Relaxed structures: Pnma BeAl2O4(100) on R-3c LaAlO3(10-11)

2 cells of BeAl2O4(100) on 2 of LaAlO3(10-11), with [010] along [1-210]; the film is strained by +4.7% and −2.0% in the plane and −0.2% along its normal. The learned potential PET-MAD placed the film on the substrate, for up to three pairs of terminations. DFT then relaxed up to 6 Å on each side of the interface, with the rest of the substrate held and the rest of the film rigid, and the same atoms of each slab alone.

The interface (50 Al, 16 Be, 18 La and 118 O atoms), relaxed in r2SCAN+rVV10:
202
Lattice="-2.6799 4.6299 0 -7.9989 -4.6299 0 0 0 53.76" pbc="T T F"
O -4.753 -2.666 7.453
La -2.863 -1.477 7.718
O -4.018 0.647 7.918
O -3.156 3.271 8.053
Al -2.894 1.679 8.924
Al -7.982 1.533 9.002
O -2.518 -0.115 9.792
O -7.948 -0.041 9.761
O -6.639 -2.395 9.913
O -1.377 2.182 9.862
O -6.629 2.299 9.918
La -2.737 4.594 9.88
La -5.338 0.006 9.957
O -4.038 2.103 10.242
Al -8.045 -1.563 10.857
Al -2.682 -1.536 11.055
O -9.414 -0.734 11.949
O -4.087 -0.658 11.959
O -6.748 -0.712 12.06
O -1.42 -0.69 12.142
La -8.067 1.508 12.137
La -2.639 1.53 12.125
O -8.031 -3.025 12.171
O -5.5 1.631 12.259
Al -5.37 -0.004 13.181
Al -2.696 4.61 13.17
O -5.355 -1.641 14.15
O -2.695 2.989 14.15
La -8.024 -1.554 14.273
La -2.685 -1.554 14.273
O -9.289 0.631 14.273
O -3.95 0.631 14.273
O -6.619 0.718 14.396
O -1.28 0.718 14.396
Al -5.35 -3.096 15.365
Al -2.69 1.534 15.365
O -6.76 -2.28 16.333
O -4.1 2.349 16.333
O -4.09 -2.194 16.456
La -5.355 -0.009 16.456
La -0.015 -0.009 16.456
O -1.431 2.436 16.456
O -8.024 0.078 16.579
O -2.685 0.078 16.579
Al -8.019 -1.551 17.548
Al -2.68 -1.551 17.548
O -8.014 -3.18 18.517
O -5.355 1.449 18.517
La -5.345 -3.094 18.64
O -6.609 -0.909 18.64
La -2.685 1.536 18.64
O -3.95 3.721 18.64
O -9.279 -0.822 18.762
O -3.939 -0.822 18.762
Al -5.35 -0.006 19.731
Al -0.01 -0.006 19.731
O -6.76 0.81 20.7
O -1.42 0.81 20.7
O -6.75 -3.733 20.823
La -8.014 -1.548 20.823
La -2.675 -1.548 20.823
O -4.09 0.897 20.823
O -5.345 -1.461 20.946
O -2.685 3.169 20.946
Al -8.032 1.523 21.92
Al -2.695 1.521 21.948
O -2.714 -0.164 22.794
O -8.028 -0.121 22.841
La -5.327 0.008 22.947
La -0.024 0.008 22.98
O -6.615 -2.365 23.135
O -6.645 2.132 23.1
O -1.329 2.182 23.099
O -3.997 2.184 23.159
Al -8.029 -1.523 24.133
Al -5.341 3.076 24.148
O -4.05 -0.705 25.031
O -1.383 -0.561 24.969
La -5.331 -3.04 25.149
O -9.338 -0.516 25.087
O -6.777 -0.557 25.155
La -2.736 1.574 25.349
O -7.926 -2.929 25.387
O -5.302 1.568 25.538
Al -5.34 -0.126 26.082
Al -0.163 -0.039 26.122
O -2.554 3.079 27.025
O -5.404 -1.463 27.228
O -1.023 0.764 27.439
La -8.36 -1.533 27.549
O -7.981 0.637 28.715
Al -5.346 -2.239 28.821
Al -1.507 -0.026 28.931
O -3.03 0.671 29.313
O -4.319 2.943 29.319
O -6.939 -1.719 29.381
Be -6.948 -0.091 29.842
Be -3.026 2.178 29.803
O -9.571 -1.638 29.918
O -5.626 0.649 30.044
O -4.355 -1.715 30.152
O -0.352 0.601 30.168
Al -4.069 0.059 30.736
Al -5.363 2.314 30.729
Al -8.066 -2.289 30.802
Al -9.503 -0.096 30.91
O -7.763 -0.494 31.34
O -3.712 1.773 31.429
O -6.547 -2.993 31.633
Be -5.136 -2.152 31.705
O -2.565 -0.644 31.656
Be -1.195 0.171 31.743
O -5.084 -0.665 32.329
O -1.064 1.684 32.328
O -6.489 1.814 32.337
O -2.526 4.107 32.364
Al -6.719 0.052 32.891
Al -2.778 2.31 32.921
Al -3.411 -1.141 33.327
Al -7.396 -3.431 33.37
O -7.157 -1.669 33.94
O -8.419 0.518 33.94
O -3.157 0.646 33.94
O -4.419 2.833 33.94
Be -8.493 -0.988 34.604
O -5.909 0.509 34.626
Be -4.493 1.327 34.604
O -1.91 2.824 34.626
O -4.379 -1.698 34.841
O -0.38 0.617 34.841
Al -6.089 -1.14 35.469
Al -7.429 1.175 35.469
Al -2.09 1.174 35.469
Al -3.43 3.49 35.469
O -7.798 -0.582 36.096
O -3.799 1.733 36.096
Be -7.687 -3.606 36.335
O -6.271 -2.789 36.312
Be -3.688 -1.291 36.335
O -2.271 -0.474 36.312
O -5.025 -0.61 36.997
O -1.025 1.705 36.997
O -6.442 1.833 36.998
O -2.442 4.148 36.998
Al -8.773 -1.149 37.593
Al -4.774 1.166 37.593
Al -5.434 -2.307 38.021
Al -1.435 0.008 38.021
O -7.1 -1.639 38.616
O -8.363 0.547 38.616
O -3.1 0.675 38.616
O -4.364 2.862 38.616
O -9.609 -1.63 39.302
Be -7.027 -0.134 39.279
O -5.61 0.684 39.302
Be -3.028 2.182 39.279
O -4.46 -1.739 39.519
O -0.461 0.576 39.519
Al -8.089 -2.297 40.146
Al -9.43 0.017 40.146
Al -4.09 0.017 40.146
Al -5.431 2.332 40.146
O -7.72 -0.54 40.774
O -3.721 1.775 40.774
O -6.568 -2.963 40.989
Be -5.152 -2.147 41.013
O -2.569 -0.648 40.989
Be -1.152 0.168 41.013
O -5.077 -0.64 41.675
O -1.078 1.675 41.675
O -6.495 1.802 41.675
O -2.495 4.117 41.675
Al -6.744 0.024 42.266
Al -2.745 2.339 42.266
Al -7.414 -3.452 42.711
Al -3.414 -1.137 42.711
O -7.164 -1.656 43.261
O -8.411 0.5 43.26
O -3.164 0.659 43.261
O -4.412 2.816 43.26
Be -8.517 -0.999 43.765
Be -4.517 1.316 43.765
O -5.89 0.521 44.016
O -1.891 2.836 44.016
O -4.421 -1.719 44.175
O -0.422 0.596 44.175
Al -6.083 -1.202 44.862
Al -2.083 1.113 44.862
Al -7.481 1.212 44.861
Al -3.481 3.527 44.861
O -6.361 -2.842 45.546
O -7.692 -0.523 45.485
O -2.361 -0.527 45.546
O -3.693 1.792 45.485
Be -7.699 -3.616 45.747
Be -3.7 -1.302 45.747
Al -8.961 -1.257 46.347
O -5.004 -0.606 46.345
Al -4.962 1.058 46.347
O -1.005 1.709 46.345
O -6.426 1.85 46.346
O -2.427 4.165 46.346

The strained slab of Pnma BeAl2O4(100) alone (32 Al, 16 Be and 64 O atoms), relaxed in r2SCAN+rVV10:
112
Lattice="-2.6799 4.6299 0 -7.9989 -4.6299 0 0 0 30.24" pbc="T T F"
Al -5.606 -2.399 6.576
O -7.071 -1.611 6.582
Al -1.607 -0.084 6.576
O -8.332 0.569 6.582
O -3.071 0.704 6.583
O -4.332 2.884 6.582
Be -7.026 -0.13 7.174
Be -3.027 2.185 7.174
O -8.334 -3.977 7.431
O -9.687 -1.671 7.375
O -4.334 -1.663 7.432
O -5.688 0.644 7.375
Al -8.128 -2.248 8.058
Al -9.412 -0.031 8.057
Al -4.129 0.067 8.058
Al -5.412 2.284 8.057
O -7.754 -0.551 8.749
O -3.754 1.763 8.749
O -6.541 -2.94 8.916
O -2.542 -0.625 8.916
Be -5.171 -2.147 9.175
Be -1.171 0.168 9.176
O -5.062 -0.645 9.665
O -1.062 1.669 9.665
O -6.494 1.83 9.664
O -2.494 4.145 9.665
Al -6.745 0.034 10.212
Al -2.745 2.348 10.212
Al -7.391 -3.433 10.659
Al -3.391 -1.118 10.659
O -7.143 -1.655 11.253
O -8.406 0.531 11.253
O -3.144 0.66 11.253
O -4.406 2.846 11.253
Be -8.479 -0.974 11.917
O -5.896 0.523 11.939
Be -4.48 1.341 11.917
O -1.896 2.838 11.939
O -4.366 -1.685 12.155
O -0.367 0.63 12.155
Al -6.076 -1.127 12.782
Al -7.416 1.189 12.783
Al -2.076 1.188 12.782
Al -3.416 3.504 12.783
O -7.785 -0.568 13.409
O -3.785 1.747 13.409
Be -7.674 -3.592 13.648
O -6.257 -2.775 13.625
Be -3.675 -1.277 13.648
O -2.258 -0.46 13.625
O -5.011 -0.596 14.311
O -1.012 1.719 14.311
O -6.428 1.846 14.311
O -2.429 4.162 14.311
Al -8.76 -1.135 14.906
Al -4.761 1.18 14.906
Al -5.421 -2.293 15.335
Al -1.421 0.022 15.335
O -7.087 -1.626 15.929
O -8.35 0.561 15.93
O -3.087 0.689 15.929
O -4.35 2.876 15.93
O -9.596 -1.617 16.615
Be -7.014 -0.12 16.592
O -5.596 0.698 16.615
Be -3.014 2.195 16.592
O -4.447 -1.725 16.832
O -0.447 0.59 16.832
Al -8.076 -2.284 17.459
Al -9.417 0.031 17.459
Al -4.077 0.031 17.459
Al -5.417 2.346 17.459
O -7.707 -0.527 18.087
O -3.707 1.788 18.087
O -6.555 -2.95 18.303
Be -5.138 -2.133 18.326
O -2.555 -0.635 18.303
Be -1.139 0.182 18.326
O -5.064 -0.627 18.989
O -1.065 1.688 18.989
O -6.481 1.816 18.989
O -2.482 4.131 18.989
Al -6.731 0.038 19.58
Al -2.732 2.353 19.58
Al -7.401 -3.438 20.024
Al -3.401 -1.123 20.024
O -7.15 -1.642 20.574
O -8.398 0.514 20.573
O -3.151 0.673 20.574
O -4.399 2.829 20.573
Be -8.504 -0.985 21.079
Be -4.504 1.33 21.079
O -5.877 0.534 21.329
O -1.877 2.849 21.329
O -4.408 -1.705 21.489
O -0.409 0.61 21.489
Al -6.07 -1.189 22.175
Al -2.07 1.126 22.175
Al -7.468 1.225 22.174
Al -3.468 3.54 22.174
O -7.679 -0.509 22.798
O -3.679 1.806 22.798
O -6.348 -2.829 22.859
O -2.348 -0.514 22.859
Be -7.686 -3.603 23.061
Be -3.686 -1.288 23.061
O -8.99 -2.907 23.659
Al -8.948 -1.243 23.66
O -4.991 -0.592 23.659
O -10.413 -0.452 23.66
Al -4.949 1.072 23.66
O -6.413 1.863 23.66

The interface (50 Al, 16 Be, 18 La and 118 O atoms), relaxed in r2SCAN+rVV10:
202
Lattice="-2.6799 4.6299 0 -7.9989 -4.6299 0 0 0 53.76" pbc="T T F"
O -4.789 -2.456 7.456
La -5.359 2.953 7.69
O -4.066 1.019 7.797
O -1.353 0.257 7.95
Al -2.611 1.28 8.829
Al -5.303 -3.054 8.96
O -8.142 -0.026 9.662
La -0.034 -0.005 9.838
O -1.362 2.174 9.843
O -6.57 -2.244 9.887
La -5.304 -0.007 9.928
O -6.543 2.113 9.905
O -3.908 2.468 9.899
O -2.909 -0.06 9.986
Al -8.044 -1.533 10.812
Al -5.334 3.061 11.005
O -4.108 -0.907 12.019
O -9.399 -0.793 11.952
O -6.765 -0.633 11.991
La -2.653 1.562 12.029
O -7.96 -3.048 12.079
O -1.423 -0.66 12.084
La -8.059 1.513 12.093
O -5.233 1.535 12.101
Al -5.338 -0.035 13.13
Al -2.69 4.606 13.119
O -5.355 -1.641 14.097
O -2.695 2.989 14.097
La -8.024 -1.554 14.22
La -2.685 -1.554 14.22
O -9.289 0.631 14.22
O -3.95 0.631 14.22
O -6.619 0.718 14.343
O -1.28 0.718 14.343
Al -5.35 -3.096 15.312
Al -2.69 1.534 15.312
O -6.76 -2.28 16.28
O -4.1 2.349 16.28
O -4.09 -2.194 16.403
La -5.355 -0.009 16.403
La -0.015 -0.009 16.403
O -1.431 2.436 16.403
O -8.024 0.078 16.526
O -2.685 0.078 16.526
Al -8.019 -1.551 17.495
Al -2.68 -1.551 17.495
O -8.014 -3.18 18.464
O -5.355 1.449 18.464
La -5.345 -3.094 18.586
O -6.609 -0.909 18.586
La -2.685 1.536 18.586
O -3.95 3.721 18.586
O -9.279 -0.822 18.709
O -3.939 -0.822 18.709
Al -5.35 -0.006 19.678
Al -0.01 -0.006 19.678
O -6.76 0.81 20.647
O -1.42 0.81 20.647
O -6.75 -3.733 20.77
La -8.014 -1.548 20.77
La -2.675 -1.548 20.77
O -4.09 0.897 20.77
O -5.345 -1.461 20.892
O -2.685 3.169 20.892
Al -5.348 -3.064 21.893
Al -2.666 1.544 21.868
O -9.245 -2.414 22.865
O -2.657 -0.082 22.856
O -8.116 0 22.942
La -5.33 0.015 22.88
La -0.04 -0.023 22.942
O -6.547 -2.166 23.042
O -6.549 2.15 22.964
O -3.922 2.256 23.122
Al -8.054 -1.528 24.042
Al -5.324 3.045 24.15
O -4.119 -0.779 24.936
O -7.911 -3.083 24.953
O -9.578 -1.013 25.077
La -5.395 -3.045 25.185
O -1.403 -0.637 25.156
La -2.673 1.495 25.153
O -6.893 -0.602 25.282
O -5.28 1.537 25.422
Al -5.342 -0.121 26.011
Al -8.028 -4.438 26.065
O -9.23 0.597 26.988
O -5.284 -1.293 27.289
O -1.156 1.014 27.252
La -8.173 -1.298 27.665
Al -5.2 -1.924 28.939
Al -1.357 0.394 28.921
O -7.975 0.994 29.276
O -2.844 1.096 29.348
O -4.06 3.348 29.262
O -6.751 -1.265 29.439
O -9.362 -1.254 29.901
Be -2.813 2.584 29.892
Be -6.738 0.301 30.03
O -8.123 -3.579 30.072
O -5.412 1.065 30.064
O -4.124 -1.29 30.152
Al -9.171 0.414 30.726
Al -5.152 2.724 30.732
Al -3.861 0.465 30.765
Al -7.872 -1.878 30.869
O -3.488 2.2 31.431
O -7.529 -0.145 31.464
O -2.324 -0.24 31.643
O -6.318 -2.57 31.654
Be -4.908 -1.745 31.744
Be -0.937 0.547 31.741
O -8.842 -2.572 32.324
O -4.835 -0.252 32.344
O -10.253 -0.11 32.295
O -6.259 2.215 32.349
Al -6.49 0.439 32.926
Al -2.524 2.739 32.916
Al -3.159 -0.741 33.337
Al -7.135 -3.059 33.356
O -6.905 -1.274 33.947
O -8.167 0.912 33.948
O -2.905 1.041 33.947
O -4.168 3.227 33.948
O -9.657 -1.411 34.634
Be -8.241 -0.593 34.612
O -5.658 0.904 34.634
Be -4.242 1.722 34.612
O -8.127 -3.618 34.849
O -4.128 -1.303 34.849
Al -5.838 -0.746 35.477
Al -7.178 1.57 35.477
Al -1.838 1.569 35.477
Al -3.178 3.885 35.477
O -7.546 -0.187 36.104
O -3.547 2.128 36.104
Be -7.436 -3.211 36.343
O -6.019 -2.394 36.319
Be -3.436 -0.896 36.343
O -2.02 -0.079 36.319
O -8.773 -2.53 37.005
O -4.773 -0.215 37.005
O -10.19 -0.087 37.006
O -6.19 2.228 37.006
Al -8.522 -0.754 37.601
Al -4.522 1.561 37.601
Al -5.183 -1.912 38.029
Al -1.183 0.403 38.029
O -6.848 -1.245 38.624
O -8.112 0.942 38.624
O -2.849 1.07 38.624
O -4.112 3.257 38.624
O -9.358 -1.236 39.31
Be -6.776 0.261 39.287
O -5.358 1.079 39.31
Be -2.776 2.576 39.287
O -8.208 -3.659 39.527
O -4.209 -1.344 39.527
Al -7.838 -1.903 40.154
Al -9.178 0.412 40.154
Al -3.838 0.412 40.154
Al -5.179 2.727 40.154
O -7.469 -0.146 40.781
O -3.469 2.169 40.781
O -6.317 -2.569 40.997
Be -4.9 -1.752 41.021
O -2.317 -0.254 40.997
Be -0.901 0.563 41.021
O -8.825 -2.56 41.683
O -4.826 -0.246 41.683
O -10.243 -0.118 41.683
O -6.243 2.197 41.683
Al -6.493 0.419 42.274
Al -2.493 2.734 42.274
Al -7.162 -3.057 42.718
Al -3.163 -0.742 42.718
O -6.912 -1.261 43.268
O -8.16 0.895 43.267
O -2.913 1.054 43.268
O -4.16 3.21 43.267
Be -8.265 -0.604 43.773
Be -4.266 1.711 43.773
O -9.638 -1.4 44.024
O -5.639 0.915 44.024
O -8.169 -3.639 44.183
O -4.17 -1.324 44.183
Al -5.832 -0.808 44.869
Al -1.832 1.507 44.869
Al -7.229 1.607 44.869
Al -3.23 3.921 44.869
O -7.441 -0.128 45.493
O -3.441 2.187 45.493
O -6.109 -2.447 45.554
O -2.11 -0.132 45.554
Be -7.448 -3.222 45.755
Be -3.448 -0.907 45.755
O -8.752 -2.526 46.353
Al -8.71 -0.862 46.355
O -4.753 -0.211 46.353
O -10.174 -0.071 46.354
Al -4.71 1.453 46.355
O -6.175 2.244 46.354
